Relaxed structures from a DFT study of a free-standing 1.84 nm thick (010) film of NiSi (Pnma); 11 atomic layers, with 3.5 H atoms/nm² adsorbed in an ordered layer on the top face

They can include metastable forms, forms that only their symmetry keeps from distorting, and reference structures, such as a clean host or a free molecule. Many lattices were held, and may come from another functional.

A film (1 H, 22 Ni and 22 Si atoms), relaxed in PBEsol:
45
Lattice="5.1166 0 0 0 5.5713 0 0 0 31.7" pbc="T T F"
Ni 2.632 1.057 7.647
Ni 0.074 1.736 7.643
Si 3.461 3.181 7.578
Si 0.899 5.182 7.573
Si 4.19 0.473 9.181
Si 1.628 2.319 9.182
Ni 5.081 3.846 9.189
Ni 2.522 4.517 9.185
Si 3.486 3.252 10.83
Si 0.929 5.108 10.833
Ni 2.615 1.045 10.863
Ni 0.056 1.744 10.867
Si 4.213 0.461 12.506
Si 1.656 2.323 12.507
Ni 5.08 3.833 12.507
Ni 2.522 4.522 12.507
Ni 2.623 1.043 14.166
Ni 0.064 1.736 14.164
Si 3.496 3.253 14.168
Si 0.939 5.098 14.168
Si 4.223 0.464 15.828
Si 1.664 2.307 15.831
Ni 5.098 3.826 15.83
Ni 2.539 4.517 15.838
Ni 2.635 1.036 17.5
Ni 0.078 1.731 17.493
Si 3.51 3.246 17.497
Si 0.947 5.091 17.496
Si 4.242 0.454 19.157
Si 1.674 2.313 19.157
Ni 5.102 3.825 19.161
Ni 2.545 4.51 19.158
Ni 2.647 1.027 20.791
Ni 0.086 1.733 20.814
Si 3.519 3.247 20.84
Si 0.96 5.09 20.835
Si 4.211 0.475 22.487
Si 1.673 2.292 22.46
Ni 5.115 3.859 22.5
Ni 2.558 4.501 22.495
Ni 2.686 1.05 24.039
Ni 0.055 1.818 24.024
Si 0.944 5.292 24.076
Si 3.279 3.185 24.237
H 0.052 3.502 24.271

A film (1 H, 22 Ni and 22 Si atoms), relaxed in PBEsol:
45
Lattice="5.1166 0 0 0 5.5713 0 0 0 31.7" pbc="T T F"
Si 3.463 3.18 7.597
Si 0.911 5.179 7.599
Ni 2.64 1.054 7.666
Ni 0.081 1.733 7.668
Si 4.195 0.469 9.202
Si 1.638 2.314 9.205
Ni 5.087 3.842 9.207
Ni 2.528 4.514 9.213
Ni 2.619 1.043 10.889
Ni 0.06 1.741 10.886
Si 3.491 3.249 10.856
Si 0.933 5.106 10.855
Si 4.215 0.457 12.527
Si 1.657 2.32 12.529
Ni 5.082 3.831 12.529
Ni 2.523 4.519 12.532
Ni 2.62 1.04 14.187
Ni 0.062 1.733 14.187
Si 3.494 3.248 14.189
Si 0.932 5.096 14.192
Ni 2.531 4.515 15.847
Si 4.216 0.466 15.857
Si 1.65 2.306 15.853
Ni 5.088 3.824 15.86
Ni 2.618 1.032 17.508
Ni 0.062 1.725 17.54
Si 3.492 3.247 17.519
Si 0.939 5.084 17.523
Si 4.197 0.432 19.173
Si 1.678 2.303 19.187
Ni 5.087 3.817 19.186
Ni 2.519 4.504 19.187
Ni 0.055 1.724 20.777
Ni 2.623 1.024 20.86
Si 3.476 3.232 20.858
Si 0.948 5.09 20.862
Si 4.215 0.475 22.506
Si 1.585 2.274 22.518
Ni 5.078 3.823 22.476
Ni 2.551 4.468 22.563
Ni 2.627 1.005 24.006
Ni 0.084 1.694 24.146
Si 3.49 3.088 24.099
Si 0.9 5.158 24.072
H 4.531 2.749 25.344

A film (1 H, 22 Ni and 22 Si atoms), relaxed in PBEsol:
45
Lattice="5.1166 0 0 0 5.5713 0 0 0 31.7" pbc="T T F"
Si 3.446 3.184 7.587
Si 0.894 5.189 7.595
Ni 2.623 1.059 7.659
Ni 0.063 1.739 7.663
Si 4.176 0.476 9.198
Si 1.621 2.323 9.195
Ni 5.069 3.849 9.196
Ni 2.512 4.521 9.203
Si 3.475 3.256 10.847
Si 0.913 5.109 10.846
Ni 2.599 1.048 10.881
Ni 0.042 1.747 10.877
Si 4.198 0.463 12.518
Si 1.637 2.331 12.518
Ni 5.062 3.837 12.524
Ni 2.503 4.527 12.522
Ni 2.599 1.048 14.171
Ni 0.041 1.74 14.177
Si 3.473 3.257 14.181
Si 0.915 5.102 14.186
Si 4.188 0.475 15.84
Si 1.635 2.31 15.842
Ni 2.511 4.524 15.847
Ni 5.068 3.831 15.851
Ni 2.601 1.044 17.512
Ni 0.039 1.738 17.51
Si 3.466 3.243 17.504
Si 0.91 5.106 17.506
Si 4.188 0.467 19.181
Si 1.627 2.311 19.177
Ni 5.057 3.829 19.158
Ni 2.505 4.519 19.153
Ni 2.594 1.04 20.832
Ni 0.035 1.736 20.833
Si 3.463 3.265 20.846
Si 0.915 5.102 20.815
Si 4.201 0.4 22.481
Si 1.618 2.353 22.462
Ni 5.062 3.846 22.461
Ni 2.475 4.519 22.519
Ni 2.628 1.06 23.939
Ni 0.069 1.717 23.925
Si 3.47 3.151 24.033
Si 0.904 5.156 24.17
H 0.692 4.502 25.516

A film (1 H, 22 Ni and 22 Si atoms), relaxed in r2SCAN:
45
Lattice="5.1166 0 0 0 5.5713 0 0 0 31.7" pbc="T T F"
Ni 2.619 1.058 7.649
Si 3.444 3.172 7.57
Si 0.891 5.197 7.574
Ni 0.059 1.737 7.651
Si 4.18 0.466 9.179
Si 1.623 2.329 9.177
Ni 5.073 3.857 9.179
Ni 2.515 4.51 9.187
Si 3.47 3.248 10.839
Si 0.909 5.115 10.838
Ni 2.592 1.055 10.871
Ni 0.036 1.737 10.868
Si 4.197 0.456 12.518
Si 1.637 2.334 12.518
Ni 5.066 3.841 12.517
Ni 2.507 4.52 12.515
Ni 2.592 1.052 14.175
Ni 0.035 1.735 14.179
Si 3.468 3.249 14.18
Si 0.91 5.109 14.184
Si 4.191 0.466 15.844
Si 1.637 2.319 15.847
Ni 2.515 4.518 15.849
Ni 5.073 3.838 15.853
Ni 2.595 1.048 17.516
Ni 0.034 1.734 17.515
Si 3.463 3.236 17.51
Si 0.906 5.114 17.511
Si 4.191 0.459 19.185
Si 1.631 2.319 19.181
Ni 5.063 3.834 19.163
Ni 2.51 4.514 19.161
Ni 2.59 1.047 20.837
Ni 0.031 1.727 20.844
Si 0.913 5.108 20.823
Si 3.461 3.256 20.854
Si 4.206 0.388 22.497
Si 1.625 2.36 22.476
Ni 5.068 3.85 22.475
Ni 2.48 4.511 22.533
Ni 2.63 1.061 23.944
Ni 0.067 1.717 23.922
Si 3.471 3.141 24.042
Si 0.904 5.168 24.184
H 0.703 4.538 25.524

A film (1 H, 22 Ni and 22 Si atoms), relaxed in PBEsol:
45
Lattice="5.1166 0 0 0 5.5713 0 0 0 31.7" pbc="T T F"
Ni 2.627 1.061 7.629
Ni 0.067 1.739 7.636
Si 3.453 3.186 7.561
Si 0.897 5.187 7.564
Si 4.18 0.476 9.17
Si 1.626 2.323 9.169
Ni 5.074 3.85 9.172
Ni 2.516 4.52 9.176
Ni 0.047 1.751 10.849
Si 3.478 3.26 10.822
Si 0.92 5.115 10.819
Ni 2.606 1.053 10.856
Si 4.203 0.474 12.496
Si 1.642 2.334 12.494
Ni 5.069 3.845 12.496
Ni 2.51 4.534 12.498
Ni 2.607 1.059 14.154
Ni 0.049 1.752 14.157
Si 3.48 3.269 14.158
Si 0.922 5.114 14.157
Si 4.202 0.487 15.823
Si 1.643 2.33 15.818
Ni 5.077 3.849 15.826
Ni 2.519 4.539 15.821
Ni 2.609 1.062 17.483
Ni 0.052 1.756 17.492
Si 3.486 3.273 17.486
Si 0.923 5.115 17.49
Si 4.201 0.482 19.148
Ni 2.516 4.541 19.143
Si 1.65 2.335 19.153
Ni 5.074 3.854 19.163
Ni 2.623 1.066 20.815
Ni 0.043 1.76 20.793
Si 3.469 3.283 20.828
Si 0.941 5.144 20.811
Ni 5.084 3.857 22.404
Si 4.194 0.511 22.527
Si 1.622 2.343 22.45
Ni 2.529 4.538 22.536
Ni 2.56 1.115 24.08
Ni 0.126 1.752 24.107
Si 3.546 3.212 24.092
Si 0.872 5.136 24.075
H 1.527 1.95 24.994

A film (1 H, 22 Ni and 22 Si atoms), relaxed in r2SCAN:
45
Lattice="5.1166 0 0 0 5.5713 0 0 0 31.7" pbc="T T F"
Si 3.452 3.176 7.545
Si 0.898 5.199 7.547
Ni 2.627 1.062 7.63
Ni 0.068 1.741 7.633
Si 4.189 0.469 9.156
Si 1.632 2.334 9.156
Ni 5.08 3.862 9.157
Ni 2.523 4.514 9.162
Ni 2.602 1.063 10.849
Ni 0.044 1.745 10.844
Si 3.478 3.255 10.815
Si 0.919 5.123 10.812
Si 4.205 0.469 12.495
Si 1.645 2.342 12.495
Ni 5.075 3.852 12.49
Ni 2.516 4.53 12.491
Ni 2.602 1.065 14.154
Ni 0.043 1.748 14.158
Si 3.477 3.26 14.153
Si 0.918 5.123 14.153
Si 4.205 0.478 15.823
Si 1.646 2.339 15.819
Ni 5.082 3.855 15.823
Ni 2.523 4.534 15.817
Ni 2.602 1.067 17.483
Ni 0.045 1.752 17.493
Si 3.48 3.265 17.486
Si 0.92 5.123 17.49
Si 4.202 0.476 19.149
Ni 2.521 4.536 19.146
Si 1.651 2.344 19.154
Ni 5.077 3.859 19.162
Ni 2.615 1.074 20.817
Ni 0.039 1.753 20.798
Si 3.467 3.275 20.831
Si 0.937 5.151 20.812
Ni 5.091 3.862 22.409
Si 4.191 0.507 22.542
Si 1.627 2.348 22.461
Ni 2.535 4.528 22.55
Ni 2.553 1.125 24.102
Ni 0.127 1.745 24.119
Si 3.558 3.205 24.102
Si 0.869 5.147 24.074
H 1.505 1.911 25.034
